Relaxed structures from a DFT study of an adlayer of Cp on Sc/Si-terminated ScSi(010) (axes c < a < b)

They can include metastable forms and reference structures, such as a clean host or a free molecule. Learned potentials proposed many of the starting structures, and made any amorphous part.

A slab (C50H50Sc44Si44), relaxed in rev-vdW-DF2 with the first 44 atoms held:
188
Lattice="13.552 0 0 -4.034 11.804 0 0 0 27.5" pbc="T T F"
Sc 0.741 0.536 6
Sc 8.998 1.61 6
Sc 3.703 2.683 6
Sc 11.96 3.756 6
Sc 6.666 4.829 6
Sc 1.371 5.902 6
Sc 9.628 6.975 6
Sc 4.334 8.048 6
Sc -0.961 9.121 6
Sc 7.296 10.194 6
Sc 2.001 11.267 6
Si 3.388 0 6.562
Si 11.645 1.073 6.562
Si 6.35 2.146 6.562
Si 1.056 3.219 6.562
Si 9.313 4.292 6.562
Si 4.018 5.365 6.562
Si -1.276 6.439 6.562
Si 6.981 7.512 6.562
Si 1.686 8.585 6.562
Si 9.943 9.658 6.562
Si 4.649 10.731 6.562
Si 10.164 0 8.182
Si 4.869 1.073 8.182
Si -0.425 2.146 8.182
Si 7.832 3.219 8.182
Si 2.537 4.292 8.182
Si 10.794 5.365 8.182
Si 5.5 6.439 8.182
Si 0.205 7.512 8.182
Si 8.462 8.585 8.182
Si 3.167 9.658 8.182
Si -2.127 10.731 8.182
Sc 7.517 0.536 8.744
Sc 2.222 1.61 8.744
Sc 10.479 2.683 8.744
Sc 5.184 3.756 8.744
Sc -0.11 4.829 8.744
Sc 8.147 5.902 8.744
Sc 2.852 6.975 8.744
Sc -2.442 8.048 8.744
Sc 5.815 9.121 8.744
Sc 0.52 10.194 8.744
Sc 8.777 11.267 8.744
Sc 10.156 0.022 10.931
Sc -0.417 2.145 10.945
Sc 0.192 7.49 10.948
Sc 8.452 8.57 10.943
Sc 3.147 9.662 10.902
Sc 4.854 1.07 10.966
Sc 7.839 3.217 10.974
Sc 2.581 4.298 10.982
Sc 10.814 5.359 10.966
Sc 5.517 6.435 10.987
Sc -2.154 10.747 10.956
Si 5.793 9.145 11.436
Si 0.482 10.168 11.421
Si 7.517 0.54 11.52
Si 10.484 2.685 11.505
Si -0.077 4.814 11.501
Si 8.156 5.872 11.514
Si 2.848 6.987 11.51
Si -2.457 8.042 11.477
Si 8.766 11.287 11.478
Si 2.225 1.629 11.558
Si 5.219 3.746 11.564
Si 4.318 8.155 13.027
Si -0.992 9.138 13.026
Si 7.269 10.195 12.992
Si 1.951 11.17 12.969
Si 0.693 0.559 13.108
Si 9.003 1.663 13.1
Si 12.003 3.721 13.053
Si 1.398 5.885 13.093
Si 9.646 6.948 13.057
Si 3.733 2.699 13.151
Si 6.749 4.779 13.16
Sc 6.965 7.559 13.746
Sc 11.56 1.003 13.827
Sc -1.268 6.405 13.829
Sc 1.6 8.565 13.785
Sc 9.854 9.659 13.771
Sc 4.676 10.817 13.789
Sc 6.317 1.887 13.932
Sc 1.114 3.26 13.908
Sc -0.683 11.792 13.868
Sc 4.135 5.536 13.963
Sc 9.492 4.331 14.129
H -1.931 10.444 15.242
H -1.398 8.073 15.284
H -0.312 3.604 15.412
H 1.333 7.148 15.371
H 10.265 8.296 15.416
H 5.873 9.767 15.435
H 2.146 2.24 15.547
H 7.956 11.254 15.529
H 8.088 6.983 15.553
H 5.827 7.867 15.63
C 6.722 0.082 15.731
C 5.337 0.382 15.739
C 5.188 6.984 15.699
H 3.097 10.875 15.663
H -1.358 5.28 15.805
H 0.517 11.431 15.758
H 0.254 0.578 15.884
C 11.17 4.895 15.866
C 3.787 7.076 15.904
H 3.234 8.011 15.869
C 8.086 8.038 15.893
C 9.38 8.727 15.917
H 11.491 2.676 16.047
H 6.604 5.285 16
C 5.592 5.667 16.023
C -0.702 7.664 16.041
C 0.754 7.881 15.981
C 5.849 10.721 15.988
C -1.826 11.252 16.007
C 7.009 11.611 15.975
C 7.422 1.241 16.091
C 10.822 3.528 16.09
H 8.498 1.277 16.163
C 5.183 1.721 16.153
C 1.752 3.018 16.223
C 0.475 3.671 16.181
H 4.222 2.188 16.319
C 6.476 2.279 16.331
C 10.073 5.685 16.269
C 3.316 5.811 16.304
C 4.434 4.939 16.355
H 10.066 6.759 16.35
C 1.067 0.197 16.495
C 9.517 3.504 16.606
H 2.295 5.553 16.566
H 6.701 3.284 16.671
H 4.407 3.916 16.682
C 9.031 4.832 16.676
H 9.026 2.637 17.016
H 8.102 5.15 17.141
C 11.039 0.481 17.227
C 7.479 8.354 17.153
C 9.505 9.381 17.155
H -0.197 10.252 17.227
C -1.061 10.912 17.195
C 5.209 10.875 17.233
C -1.086 7.713 17.39
C 1.175 7.93 17.359
C 2.248 3.164 17.535
C 0.235 4.24 17.453
H 6.509 8.016 17.508
H -3.163 9.888 17.518
H 11.801 1.178 17.575
H 4.333 10.325 17.58
H -0.62 4.845 17.741
H 2.205 7.922 17.708
H -2.11 7.743 17.759
C 1.22 0.417 17.853
H 3.152 2.711 17.933
C 8.317 9.194 17.882
C 9.926 0.06 17.968
C 0.065 7.856 18.192
C 1.33 3.925 18.275
C -1.627 11.555 18.284
H 0.565 1.022 18.476
H 5.492 6.099 18.573
H 8.086 9.64 18.848
H 9.648 0.419 18.959
H 5.378 1.771 19.307
H 1.447 4.24 19.311
H 0.076 7.917 19.28
H -1.235 11.545 19.302
H 7.934 2.648 19.385
H 3.003 6.071 19.506
C 5.681 2.771 19.621
C 5.284 6.278 19.649
C 7.066 3.247 19.664
C 3.846 6.701 19.783
C 4.859 3.764 20.029
H 3.776 3.721 20.12
C 7.087 4.524 20.108
C 6.04 7.492 20.115
H 7.126 7.549 20.16
C 3.798 7.98 20.222
H 7.965 5.151 20.252
C 5.677 4.973 20.396
C 5.162 8.47 20.434
H 2.896 8.568 20.392
H 5.414 9.47 20.787
H 5.564 5.172 21.481

A slab (C50H50Sc44Si44), relaxed in rev-vdW-DF2 with the first 44 atoms held:
188
Lattice="13.552 0 0 -4.034 11.804 0 0 0 27.5" pbc="T T F"
Sc 0.741 0.536 6
Sc 8.998 1.61 6
Sc 3.703 2.683 6
Sc 11.96 3.756 6
Sc 6.666 4.829 6
Sc 1.371 5.902 6
Sc 9.628 6.975 6
Sc 4.334 8.048 6
Sc -0.961 9.121 6
Sc 7.296 10.194 6
Sc 2.001 11.267 6
Si 3.388 0 6.562
Si 11.645 1.073 6.562
Si 6.35 2.146 6.562
Si 1.056 3.219 6.562
Si 9.313 4.292 6.562
Si 4.018 5.365 6.562
Si -1.276 6.439 6.562
Si 6.981 7.512 6.562
Si 1.686 8.585 6.562
Si 9.943 9.658 6.562
Si 4.649 10.731 6.562
Si 10.164 0 8.182
Si 4.869 1.073 8.182
Si -0.425 2.146 8.182
Si 7.832 3.219 8.182
Si 2.537 4.292 8.182
Si 10.794 5.365 8.182
Si 5.5 6.439 8.182
Si 0.205 7.512 8.182
Si 8.462 8.585 8.182
Si 3.167 9.658 8.182
Si -2.127 10.731 8.182
Sc 7.517 0.536 8.744
Sc 2.222 1.61 8.744
Sc 10.479 2.683 8.744
Sc 5.184 3.756 8.744
Sc -0.11 4.829 8.744
Sc 8.147 5.902 8.744
Sc 2.852 6.975 8.744
Sc -2.442 8.048 8.744
Sc 5.815 9.121 8.744
Sc 0.52 10.194 8.744
Sc 8.777 11.267 8.744
Sc 10.156 0.023 10.931
Sc -0.418 2.145 10.944
Sc 0.191 7.491 10.948
Sc 8.452 8.571 10.943
Sc 3.147 9.664 10.902
Sc 4.854 1.072 10.966
Sc 7.839 3.218 10.975
Sc 2.581 4.299 10.981
Sc 10.813 5.36 10.966
Sc 5.515 6.436 10.987
Sc -2.154 10.747 10.956
Si 5.793 9.146 11.435
Si 0.482 10.17 11.422
Si 7.516 0.541 11.52
Si 10.483 2.686 11.504
Si -0.077 4.814 11.5
Si 8.155 5.873 11.515
Si 2.846 6.988 11.51
Si -2.458 8.043 11.476
Si 8.765 11.288 11.478
Si 2.224 1.63 11.558
Si 5.218 3.748 11.564
Si 4.317 8.157 13.024
Si -0.992 9.138 13.025
Si 7.269 10.196 12.992
Si 1.951 11.172 12.973
Si 0.693 0.56 13.108
Si 9.002 1.663 13.099
Si 12.003 3.721 13.051
Si 1.397 5.885 13.092
Si 9.645 6.95 13.058
Si 3.731 2.702 13.15
Si 6.745 4.782 13.163
Sc 6.962 7.561 13.748
Sc 11.56 1.004 13.827
Sc -1.27 6.406 13.828
Sc 1.599 8.566 13.785
Sc 9.852 9.66 13.772
Sc 4.677 10.818 13.787
Sc 6.316 1.895 13.929
Sc 1.114 3.261 13.907
Sc -0.683 11.792 13.865
Sc 4.132 5.541 13.97
Sc 9.491 4.331 14.126
H -1.94 10.434 15.226
H -1.416 8.068 15.282
H -0.313 3.59 15.412
H 1.316 7.146 15.365
H 10.256 8.301 15.42
H 5.878 9.778 15.435
H 2.157 2.247 15.545
H 7.964 11.255 15.53
H 8.081 6.982 15.558
H 5.808 7.892 15.622
C 6.708 0.101 15.739
C 5.326 0.417 15.743
C 5.175 7.006 15.697
H 3.073 10.891 15.671
H -1.355 5.275 15.797
H 0.494 11.477 15.772
H 0.269 0.587 15.892
C 11.172 4.893 15.86
C 3.773 7.09 15.9
H 3.214 8.022 15.86
C 8.078 8.037 15.898
C 9.37 8.729 15.921
H 11.49 2.673 16.045
H 6.601 5.318 16.016
C 5.587 5.694 16.032
C -0.719 7.656 16.036
C 0.735 7.878 15.976
C 5.853 10.733 15.984
C -1.826 11.234 15.996
C 7.017 11.617 15.974
C 7.42 1.255 16.09
C 5.187 1.759 16.149
C 10.823 3.527 16.086
H 8.496 1.281 16.159
C 1.756 3.02 16.224
C 0.474 3.663 16.181
H 4.232 2.24 16.306
C 6.485 2.304 16.324
C 10.075 5.684 16.259
C 3.31 5.826 16.311
H 10.068 6.759 16.338
C 4.434 4.962 16.371
C 1.083 0.194 16.494
C 9.519 3.505 16.604
H 2.29 5.561 16.575
H 6.721 3.31 16.654
H 4.415 3.944 16.715
C 9.034 4.833 16.67
H 9.028 2.639 17.016
H 8.106 5.154 17.136
C 11.048 0.487 17.225
C 7.469 8.354 17.156
C 9.493 9.386 17.158
H -0.197 10.212 17.196
C -1.054 10.881 17.175
C 5.211 10.891 17.228
C -1.103 7.7 17.386
C 1.157 7.924 17.353
C 2.248 3.167 17.536
C 0.226 4.226 17.454
H 6.499 8.015 17.51
H -3.177 9.896 17.521
H 11.814 1.179 17.576
H 4.332 10.344 17.574
H -0.635 4.822 17.743
H 2.187 7.92 17.702
H -2.125 7.727 17.756
C 1.252 0.409 17.851
H 3.155 2.721 17.934
C 8.304 9.198 17.884
C 9.931 0.072 17.964
C 0.049 7.844 18.188
C 1.322 3.916 18.277
C -1.601 11.53 18.271
H 0.608 1.019 18.483
H 5.327 6.234 18.576
H 8.071 9.648 18.847
H 9.651 0.435 18.953
H 5.406 1.902 19.313
H 1.432 4.226 19.316
H 0.061 7.901 19.275
H -1.198 11.515 19.283
H 7.923 2.888 19.363
H 2.855 6.105 19.543
C 5.668 2.915 19.621
C 7.033 3.449 19.649
C 5.127 6.405 19.655
C 3.676 6.768 19.811
C 4.811 3.874 20.038
H 3.731 3.784 20.141
C 7.005 4.727 20.092
C 5.84 7.649 20.113
H 6.923 7.748 20.148
H 7.858 5.39 20.224
C 3.582 8.043 20.256
C 5.581 5.116 20.395
H 2.659 8.594 20.436
C 4.927 8.587 20.451
H 5.143 9.594 20.809
H 5.47 5.31 21.482

A slab (C50H50Sc44Si44), relaxed in rev-vdW-DF2 with the first 44 atoms held:
188
Lattice="13.552 0 0 -4.034 11.804 0 0 0 27.5" pbc="T T F"
Sc 0.741 0.536 6
Sc 8.998 1.61 6
Sc 3.703 2.683 6
Sc 11.96 3.756 6
Sc 6.666 4.829 6
Sc 1.371 5.902 6
Sc 9.628 6.975 6
Sc 4.334 8.048 6
Sc -0.961 9.121 6
Sc 7.296 10.194 6
Sc 2.001 11.267 6
Si 3.388 0 6.562
Si 11.645 1.073 6.562
Si 6.35 2.146 6.562
Si 1.056 3.219 6.562
Si 9.313 4.292 6.562
Si 4.018 5.365 6.562
Si -1.276 6.439 6.562
Si 6.981 7.512 6.562
Si 1.686 8.585 6.562
Si 9.943 9.658 6.562
Si 4.649 10.731 6.562
Si 10.164 0 8.182
Si 4.869 1.073 8.182
Si -0.425 2.146 8.182
Si 7.832 3.219 8.182
Si 2.537 4.292 8.182
Si 10.794 5.365 8.182
Si 5.5 6.439 8.182
Si 0.205 7.512 8.182
Si 8.462 8.585 8.182
Si 3.167 9.658 8.182
Si -2.127 10.731 8.182
Sc 7.517 0.536 8.744
Sc 2.222 1.61 8.744
Sc 10.479 2.683 8.744
Sc 5.184 3.756 8.744
Sc -0.11 4.829 8.744
Sc 8.147 5.902 8.744
Sc 2.852 6.975 8.744
Sc -2.442 8.048 8.744
Sc 5.815 9.121 8.744
Sc 0.52 10.194 8.744
Sc 8.777 11.267 8.744
Sc 10.144 0.001 10.935
Sc -0.416 2.139 10.916
Sc 2.581 4.284 10.947
Sc 10.816 5.373 10.939
Sc 0.228 7.508 10.942
Sc 8.429 8.59 10.936
Sc -2.137 10.748 10.94
Sc 4.873 1.08 10.963
Sc 7.851 3.237 10.978
Sc 5.518 6.434 10.992
Sc 3.155 9.657 10.959
Si -2.431 8.071 11.411
Si 7.513 0.559 11.537
Si 2.229 1.608 11.509
Si 10.486 2.679 11.486
Si -0.066 4.823 11.461
Si 8.141 5.901 11.511
Si 2.887 6.97 11.528
Si 5.776 9.113 11.497
Si 0.514 10.212 11.478
Si 8.761 11.275 11.487
Si 5.221 3.754 11.57
Si 9.65 7.036 12.945
Si 12.009 3.733 13.017
Si -0.989 9.117 13.007
Si 7.232 10.194 13.033
Si 0.716 0.533 13.099
Si 9.019 1.666 13.127
Si 3.722 2.631 13.115
Si 1.41 5.856 13.088
Si 1.974 11.259 13.098
Si 6.721 4.836 13.178
Si 4.362 8.043 13.168
Sc 11.637 1.063 13.684
Sc 1.045 3.229 13.672
Sc -1.228 6.407 13.718
Sc 1.622 8.549 13.727
Sc 9.903 9.624 13.71
Sc 4.608 10.785 13.746
Sc 4.048 5.323 13.848
Sc 6.388 2.131 13.916
Sc 9.525 4.497 13.882
Sc -0.688 11.753 13.871
Sc 7.134 7.57 14.074
H 8.488 10.159 15.094
H -0.708 7.902 15.228
H 1.95 0.507 15.342
H 0.129 10.431 15.32
H 3.748 3.672 15.403
H 2.21 7.398 15.368
H 7.09 11.511 15.424
H 5.627 0.712 15.461
H 1.925 2.431 15.528
H 11.003 7.135 15.51
H -2.32 9.492 15.463
H 8.133 1.807 15.648
H 6.291 6.051 15.64
C 10.568 6.136 15.6
H 5.314 9.913 15.647
C 8.915 9.333 15.706
H -0.788 2.561 15.755
H -1.27 4.749 15.775
C 11.207 4.9 15.792
C 9.185 5.97 15.854
C -0.011 7.355 15.9
H 4.313 7.861 15.946
H 2.652 9.894 15.899
H 8.495 6.802 15.973
C 1.386 7.814 16.005
C 3.901 4.48 16.147
C 10.334 9.302 16.073
C -0.427 10.917 16.144
C 2.604 0.145 16.155
C 5.975 1.451 16.204
C 1.304 3.017 16.227
C 10.218 3.945 16.154
C 8.974 4.631 16.227
C 4.71 10.624 16.25
C 11.354 0.316 16.317
C 7.31 1.925 16.363
H 10.413 2.906 16.385
C -0.04 2.98 16.428
C 6.229 6.816 16.433
H 8.024 4.2 16.51
C 3.374 10.434 16.515
H 5.986 3.955 16.588
H 9.457 11.691 16.603
H 2.082 5.635 16.69
C 5.083 7.628 16.675
C 5.043 4.378 16.925
C 8.192 9.118 16.919
C 12.54 0.252 16.988
H 9.596 1.452 17.01
H 7.112 9.156 17.003
C 2.782 4.888 17.08
C -0.454 7.132 17.224
C 10.271 0.642 17.303
C 5.302 1.622 17.44
C 1.953 3.619 17.43
C 1.72 7.75 17.386
C 10.412 9.007 17.425
C 2.211 0.323 17.501
H -1.482 6.922 17.51
C -0.217 10.511 17.466
C 5.334 11.206 17.497
H 4.271 1.35 17.63
C 7.441 2.358 17.704
C -0.355 3.566 17.728
C 6.898 6.67 17.699
H 1.445 1.006 17.849
H 2.727 7.856 17.774
H 0.476 9.738 17.773
C 3.036 10.945 17.816
H 2.66 2.897 17.879
H 7.79 6.087 17.899
C 9.096 8.89 17.945
H 5.966 10.414 17.948
C 5.107 8.033 18.019
H -2.217 8.9 17.983
H 12.19 3.692 18.117
C 0.606 7.343 18.121
H 8.327 2.802 18.156
H 2.034 10.961 18.229
C 0.801 3.912 18.334
C 4.796 4.861 18.254
C 3.51 5.28 18.33
C -1.076 11.252 18.299
C 12.344 0.684 18.361
C 6.206 2.164 18.356
C 4.163 11.428 18.396
H 4.401 8.703 18.505
C 11.028 0.938 18.558
C 6.228 7.443 18.641
H 5.537 4.887 19.044
H 8.839 8.647 18.974
H 13.138 0.756 19.102
H 3.021 5.721 19.197
H 0.557 7.228 19.204
H 0.905 4.383 19.309
H 8.27 0.081 19.381
H 5.986 2.423 19.39
H -1.137 11.171 19.385
H 10.558 1.272 19.482
H 6.518 7.567 19.685

A slab (C50H50Sc44Si44), relaxed in rev-vdW-DF2 with the first 44 atoms held:
188
Lattice="13.552 0 0 -4.034 11.804 0 0 0 27.5" pbc="T T F"
Sc 0.741 0.536 6
Sc 8.998 1.61 6
Sc 3.703 2.683 6
Sc 11.96 3.756 6
Sc 6.666 4.829 6
Sc 1.371 5.902 6
Sc 9.628 6.975 6
Sc 4.334 8.048 6
Sc -0.961 9.121 6
Sc 7.296 10.194 6
Sc 2.001 11.267 6
Si 3.388 0 6.562
Si 11.645 1.073 6.562
Si 6.35 2.146 6.562
Si 1.056 3.219 6.562
Si 9.313 4.292 6.562
Si 4.018 5.365 6.562
Si -1.276 6.439 6.562
Si 6.981 7.512 6.562
Si 1.686 8.585 6.562
Si 9.943 9.658 6.562
Si 4.649 10.731 6.562
Si 10.164 0 8.182
Si 4.869 1.073 8.182
Si -0.425 2.146 8.182
Si 7.832 3.219 8.182
Si 2.537 4.292 8.182
Si 10.794 5.365 8.182
Si 5.5 6.439 8.182
Si 0.205 7.512 8.182
Si 8.462 8.585 8.182
Si 3.167 9.658 8.182
Si -2.127 10.731 8.182
Sc 7.517 0.536 8.744
Sc 2.222 1.61 8.744
Sc 10.479 2.683 8.744
Sc 5.184 3.756 8.744
Sc -0.11 4.829 8.744
Sc 8.147 5.902 8.744
Sc 2.852 6.975 8.744
Sc -2.442 8.048 8.744
Sc 5.815 9.121 8.744
Sc 0.52 10.194 8.744
Sc 8.777 11.267 8.744
Sc 10.799 5.358 10.935
Sc 5.482 6.448 10.932
Sc 8.454 8.624 10.914
Sc 10.178 0.009 10.959
Sc 4.896 1.079 10.965
Sc -0.406 2.138 10.958
Sc 7.868 3.218 10.951
Sc 2.553 4.295 10.95
Sc 0.191 7.519 10.956
Sc 3.155 9.671 10.958
Sc -2.124 10.747 10.964
Si 8.133 5.918 11.425
Si 7.542 0.545 11.549
Si 2.238 1.61 11.54
Si 10.501 2.667 11.502
Si 5.218 3.759 11.483
Si -0.098 4.819 11.49
Si 2.824 6.983 11.499
Si -2.444 8.08 11.459
Si 5.802 9.137 11.487
Si 0.523 10.209 11.526
Si 8.798 11.289 11.52
Si 9.58 7.025 12.938
Si 6.704 4.858 13.039
Si 4.297 8.049 13.047
Si 7.309 10.206 13.043
Si 9.047 1.628 13.137
Si 3.754 2.711 13.086
Si 11.986 3.71 13.074
Si 1.349 5.907 13.099
Si -0.988 9.134 13.075
Si 2.007 11.277 13.12
Si 0.745 0.514 13.156
Sc -1.373 6.371 13.658
Sc 7.021 7.534 13.698
Sc 3.4 0.058 13.833
Sc 6.442 2.224 13.846
Sc 1.11 3.217 13.806
Sc 9.386 4.381 13.777
Sc 4.062 5.389 13.767
Sc 11.663 1.051 13.945
Sc 1.639 8.579 13.915
Sc 4.664 10.7 13.865
Sc 9.912 9.596 13.992
H 10.539 6.995 15.156
H 2.629 5.598 15.296
H 5.547 7.129 15.27
H -2.147 8.659 15.336
H 6.983 11.351 15.286
H 5.708 1.024 15.377
H 3.129 1.581 15.35
H 6.682 3.757 15.367
C 10.758 5.954 15.418
H -0.026 8.035 15.416
H 4.308 9.092 15.353
H -0.657 10.497 15.414
H 7.942 0.105 15.453
H -0.206 3.346 15.512
H 7.312 9.169 15.579
H 1.755 10.129 15.573
H 10.87 2.317 15.743
C 6.506 7.073 15.822
H 8.628 5.44 15.907
H -0.572 5.963 15.883
H -3.203 11.131 15.863
C 9.696 5.201 16.021
C 3.516 5.563 15.976
C 7.412 8.177 16.025
C 11.476 0.144 16.098
C 6.21 1.648 16.136
C 6.854 2.928 16.08
C 0.708 3.157 16.127
H 3.973 3.354 16.11
C -1.581 5.574 16.074
C 4.638 9.824 16.108
C 4.439 11.234 16.147
C 3.321 0.864 16.167
C 0.713 8.206 16.215
C -2.692 8.963 16.246
C -0.626 11.278 16.193
C 1.583 9.326 16.306
C 11.282 1.528 16.389
H 0.29 1.004 16.621
C 3.903 4.316 16.605
C -3.049 10.295 16.552
H 1.166 5.273 16.79
C 0.644 1.974 16.948
C 6.628 6.207 16.921
H 3.213 7.581 16.879
C 1.08 4.22 17.035
C 10.267 4.416 17.031
H 6.061 5.297 17.037
C 3.511 6.549 17.011
C 11.658 4.654 17.067
C 8.047 7.94 17.263
C 7.74 11.287 17.322
C 7.259 3.227 17.417
C 5.061 9.416 17.403
H 7.817 10.219 17.444
C 4.77 11.677 17.447
C 6.252 1.19 17.465
C 3.416 1.319 17.532
C 0.608 7.643 17.52
C -2.533 8.263 17.483
H 9.731 3.702 17.648
H -2.28 7.215 17.594
C -0.523 10.865 17.57
H -1.171 4.186 17.726
H 7.72 4.153 17.731
H 5.295 8.397 17.695
H 8.756 8.594 17.744
C 2.009 9.433 17.659
H 5.905 0.222 17.794
H 8.866 0.91 17.751
C 11.523 1.689 17.777
H 3.455 2.354 17.832
C 7.572 6.741 17.808
H 0.011 6.782 17.804
C 4.198 4.585 17.944
H -0.485 9.834 17.893
H 2.705 10.17 18.041
C -3.124 10.403 17.975
C 3.948 5.96 18.192
C 5.134 10.553 18.211
C 11.814 0.437 18.335
C 6.88 2.181 18.251
C 1.01 2.313 18.264
H 11.463 2.606 18.347
C 1.269 3.699 18.312
C 3.52 0.203 18.365
C 1.406 8.399 18.389
C -2.812 9.15 18.527
H -3.391 11.302 18.516
H 4.603 3.874 18.661
H 7.921 6.285 18.735
H 1.06 1.624 19.104
H 4.112 6.477 19.137
H 1.6 4.267 19.179
H 5.493 10.577 19.238
H 7.083 2.108 19.319
H 12.043 0.25 19.383
H 1.565 8.189 19.445
H 3.61 0.223 19.45
H -2.798 8.907 19.588

A slab (C55H55Sc44Si44), relaxed in rev-vdW-DF2 with the first 44 atoms held:
198
Lattice="13.552 0 0 -4.034 11.804 0 0 0 27.5" pbc="T T F"
Sc 0.741 0.536 6
Sc 8.998 1.61 6
Sc 3.703 2.683 6
Sc 11.96 3.756 6
Sc 6.666 4.829 6
Sc 1.371 5.902 6
Sc 9.628 6.975 6
Sc 4.334 8.048 6
Sc -0.961 9.121 6
Sc 7.296 10.194 6
Sc 2.001 11.267 6
Si 3.388 0 6.562
Si 11.645 1.073 6.562
Si 6.35 2.146 6.562
Si 1.056 3.219 6.562
Si 9.313 4.292 6.562
Si 4.018 5.365 6.562
Si -1.276 6.439 6.562
Si 6.981 7.512 6.562
Si 1.686 8.585 6.562
Si 9.943 9.658 6.562
Si 4.649 10.731 6.562
Si 10.164 0 8.182
Si 4.869 1.073 8.182
Si -0.425 2.146 8.182
Si 7.832 3.219 8.182
Si 2.537 4.292 8.182
Si 10.794 5.365 8.182
Si 5.5 6.439 8.182
Si 0.205 7.512 8.182
Si 8.462 8.585 8.182
Si 3.167 9.658 8.182
Si -2.127 10.731 8.182
Sc 7.517 0.536 8.744
Sc 2.222 1.61 8.744
Sc 10.479 2.683 8.744
Sc 5.184 3.756 8.744
Sc -0.11 4.829 8.744
Sc 8.147 5.902 8.744
Sc 2.852 6.975 8.744
Sc -2.442 8.048 8.744
Sc 5.815 9.121 8.744
Sc 0.52 10.194 8.744
Sc 8.777 11.267 8.744
Sc -0.421 2.129 10.949
Sc 7.838 3.204 10.942
Sc 2.55 4.284 10.926
Sc 10.8 5.364 10.923
Sc 5.5 6.439 10.921
Sc 0.2 7.522 10.929
Sc 8.467 8.596 10.94
Sc 3.169 9.671 10.944
Sc 10.171 -0.001 10.963
Sc 4.883 1.061 10.959
Sc -2.128 10.731 10.959
Si 7.525 0.533 11.534
Si 2.235 1.594 11.512
Si 10.484 2.669 11.502
Si 5.196 3.74 11.485
Si -0.106 4.825 11.47
Si 8.152 5.9 11.469
Si 2.849 6.984 11.471
Si -2.441 8.058 11.495
Si 5.82 9.132 11.497
Si 0.52 10.196 11.517
Si 8.783 11.265 11.532
Si 1.365 5.914 13.049
Si 0.744 0.532 13.123
Si 9.004 1.613 13.124
Si 3.729 2.676 13.097
Si 11.967 3.756 13.068
Si 6.668 4.829 13.053
Si 9.624 6.977 13.058
Si 4.324 8.047 13.055
Si -0.971 9.117 13.101
Si 7.294 10.183 13.114
Si 1.999 11.252 13.118
Sc 1.096 3.229 13.668
Sc 9.339 4.308 13.688
Sc 4.038 5.374 13.671
Sc -1.257 6.432 13.696
Sc 6.997 7.497 13.686
Sc 1.707 8.566 13.75
Sc 6.349 2.153 13.835
Sc 9.94 9.648 13.831
Sc 4.648 10.718 13.821
Sc -0.65 11.802 13.842
Sc 11.642 1.067 13.854
H -0.335 2.921 15.179
H 7.899 4.38 15.239
H 2.583 5.498 15.207
H 5.575 7.678 15.247
H 10.865 6.606 15.263
H 8.425 0.341 15.445
H 5.788 0.729 15.367
H 5.744 3.559 15.439
H 9.174 8.33 15.443
H 0.355 8.451 15.42
H 3.988 9.332 15.411
H -1.116 10.351 15.425
H 7.155 11.389 15.435
H 2.955 1.393 15.464
H 11.011 2.406 15.488
H -3.766 11.098 15.506
C 0.51 3.058 15.889
C 3.426 5.404 15.929
C 8.754 4.324 15.95
H 0.555 5.267 15.998
C -1.853 6.476 15.989
C 6.411 7.533 15.969
C 1.205 8.486 16.136
C 11.422 0.296 16.243
C 3.211 0.655 16.245
C 6.068 1.428 16.173
C 6.055 2.835 16.211
C 4.318 10.004 16.22
C -0.888 11.061 16.237
C 4.562 11.38 16.222
C 11.378 1.701 16.256
C 9.546 8.967 16.263
C 9.881 10.323 16.284
H 1.654 10.67 16.256
H 3.268 3.235 16.394
H 11.413 4.315 16.434
H 8.883 6.486 16.426
H 8.623 2.175 16.513
C 0.656 4.325 16.519
H 6.026 5.407 16.475
H 3.603 7.542 16.492
H 6.871 9.649 16.491
H -1.555 8.594 16.588
C 3.497 4.232 16.746
H 0.482 1.027 16.756
C 8.834 3.189 16.82
C 11.707 5.293 16.793
C 8.951 5.468 16.779
C 6.355 6.381 16.807
C 3.638 6.511 16.806
C 6.751 8.63 16.823
C 1.559 9.721 16.762
C 0.667 2.077 16.913
C -1.593 7.559 16.884
H 0.922 6.479 17.096
C 1.216 7.506 17.186
C 6.301 0.962 17.503
C 3.476 1.065 17.594
C 11.646 2.121 17.598
C 6.324 3.221 17.562
C 9.686 8.468 17.606
C 4.507 9.532 17.568
C -0.669 10.609 17.587
C -3.341 10.666 17.645
C 7.64 11.661 17.585
C 4.885 11.763 17.569
H 2.301 11.737 17.808
H 9.192 0.952 17.894
H 3.64 2.08 17.923
H 11.736 3.14 17.938
C 1.017 4.105 17.871
H 6.438 4.23 17.925
H 9.492 7.462 17.932
H 4.371 8.521 17.913
H -0.71 9.589 17.934
H 7.696 10.638 17.919
H -3.039 11.638 18.004
C 1.005 2.722 18.11
C 9.174 3.63 18.11
C 3.834 4.616 18.056
C 9.246 5.028 18.09
C -1.495 5.647 18.116
C 3.917 6.014 18.097
C 6.741 6.753 18.116
C 6.989 8.127 18.125
C 1.856 9.462 18.134
C -1.34 7.034 18.172
C 6.436 2.066 18.341
C 11.795 0.985 18.398
C 1.616 8.115 18.387
C 10.062 9.529 18.434
C 4.83 10.632 18.374
C -0.486 11.739 18.398
H 1.248 4.878 18.598
H 3.984 3.946 18.9
H -1.376 4.957 18.948
H 9.476 5.662 18.942
H 2.17 10.195 18.87
H 9.331 2.994 18.978
H 6.824 6.083 18.969
H 4.153 6.613 18.973
H 7.288 8.718 18.987
H 1.218 2.234 19.06
H -1.085 7.616 19.055
H 1.746 7.605 19.34
H 6.672 2.035 19.404
H 5.064 10.594 19.437
H 12.038 0.981 19.46
H 10.267 9.463 19.501
H -0.263 11.726 19.464
